Relaxed structures: Ag(001) on ZrN(110) (rock salt structure)

The metal film is strained to fit the substrate, and the learned potential PET-MAD placed it. DFT then relaxed the substrate's upper half and the film's two nearest planes, with the rest of the film rigid.

The substrate's slab alone (36 N and 36 Zr atoms), relaxed in r2SCAN+rVV10:
72
Lattice="-6.4731 0 0 -3.2365 -13.7314 0 0 0 27.7372" pbc="T T F"
Zr -8.09 -11.441 5.529
Zr -4.854 -11.441 5.529
N -8.091 -9.154 5.5
N -4.854 -9.154 5.5
Zr -4.854 -6.864 5.529
Zr -1.617 -6.864 5.529
N -4.854 -4.577 5.5
N -1.617 -4.577 5.5
Zr -4.854 -2.287 5.529
Zr -1.617 -2.287 5.529
N -4.854 0.001 5.5
N -1.617 0.001 5.5
Zr -6.472 -9.153 6.931
Zr -3.235 -9.153 6.931
Zr -6.472 -4.576 6.931
Zr -3.235 -4.576 6.931
Zr -6.472 0.001 6.931
Zr -3.235 0.001 6.931
N -6.472 -11.442 6.994
N -3.236 -11.442 6.994
N -6.472 -6.865 6.994
N -3.236 -6.865 6.994
N -6.472 -2.287 6.994
N -3.236 -2.287 6.994
Zr -8.091 -11.443 8.633
Zr -4.855 -11.443 8.633
N -8.091 -9.154 8.634
N -4.855 -9.154 8.634
Zr -4.855 -6.866 8.633
Zr -1.618 -6.866 8.633
N -4.855 -4.577 8.634
N -1.618 -4.577 8.634
Zr -4.855 -2.288 8.633
Zr -1.618 -2.288 8.633
N -4.855 0 8.634
N -1.618 0 8.634
N -6.473 -11.443 10.257
N -3.236 -11.443 10.257
Zr -6.473 -9.154 10.295
Zr -3.236 -9.154 10.295
N -6.473 -6.866 10.257
N -3.236 -6.866 10.257
Zr -6.473 -4.577 10.295
Zr -3.236 -4.577 10.295
N -6.473 -2.289 10.257
N -3.236 -2.289 10.257
Zr -3.236 0 10.295
Zr 0 0 10.295
N -8.092 -9.155 11.916
N -4.855 -9.155 11.916
N -4.855 -4.578 11.916
N -1.619 -4.578 11.916
N -4.855 -0.001 11.916
N -1.619 -0.001 11.916
Zr -8.092 -11.444 11.975
Zr -4.855 -11.444 11.975
Zr -4.855 -6.866 11.975
Zr -1.619 -6.866 11.975
Zr -4.855 -2.289 11.975
Zr -1.619 -2.289 11.975
N -6.473 -11.443 13.405
N -3.237 -11.443 13.405
Zr -6.474 -9.155 13.379
Zr -3.237 -9.155 13.379
N -6.473 -6.866 13.405
N -3.237 -6.866 13.405
Zr -6.474 -4.578 13.379
Zr -3.237 -4.578 13.379
N -6.473 -2.289 13.405
N -3.237 -2.289 13.405
Zr -3.237 -0.001 13.379
Zr -0.001 -0.001 13.379

The strained film alone (44 Ag atoms), relaxed in r2SCAN+rVV10:
44
Lattice="-6.4731 0 0 -3.2365 -13.7314 0 0 0 27.7372" pbc="T T F"
Ag -5.146 -13.022 15.508
Ag -8.971 -11.774 15.508
Ag -6.323 -10.525 15.508
Ag -3.675 -9.277 15.508
Ag -7.5 -8.029 15.508
Ag -4.852 -6.78 15.508
Ag -2.204 -5.532 15.508
Ag -6.029 -4.284 15.508
Ag -3.381 -3.035 15.508
Ag -0.733 -1.787 15.508
Ag -4.558 -0.539 15.508
Ag -3.232 -13.646 17.576
Ag -7.057 -12.398 17.576
Ag -4.409 -11.15 17.576
Ag -8.234 -9.901 17.576
Ag -5.586 -8.653 17.576
Ag -2.938 -7.405 17.576
Ag -6.763 -6.157 17.576
Ag -4.115 -4.908 17.576
Ag -1.467 -3.66 17.576
Ag -5.292 -2.412 17.576
Ag -2.644 -1.163 17.576
Ag -5.144 -13.023 19.687
Ag -8.97 -11.774 19.687
Ag -6.321 -10.526 19.687
Ag -3.673 -9.278 19.687
Ag -7.498 -8.029 19.687
Ag -4.85 -6.781 19.687
Ag -2.202 -5.533 19.687
Ag -6.027 -4.285 19.687
Ag -3.379 -3.036 19.687
Ag -0.731 -1.788 19.687
Ag -4.556 -0.54 19.687
Ag -3.232 -13.647 21.725
Ag -7.057 -12.399 21.725
Ag -4.409 -11.15 21.725
Ag -8.234 -9.902 21.725
Ag -5.586 -8.654 21.725
Ag -2.938 -7.405 21.725
Ag -6.763 -6.157 21.725
Ag -4.115 -4.909 21.725
Ag -1.467 -3.66 21.725
Ag -5.292 -2.412 21.725
Ag -2.644 -1.164 21.725
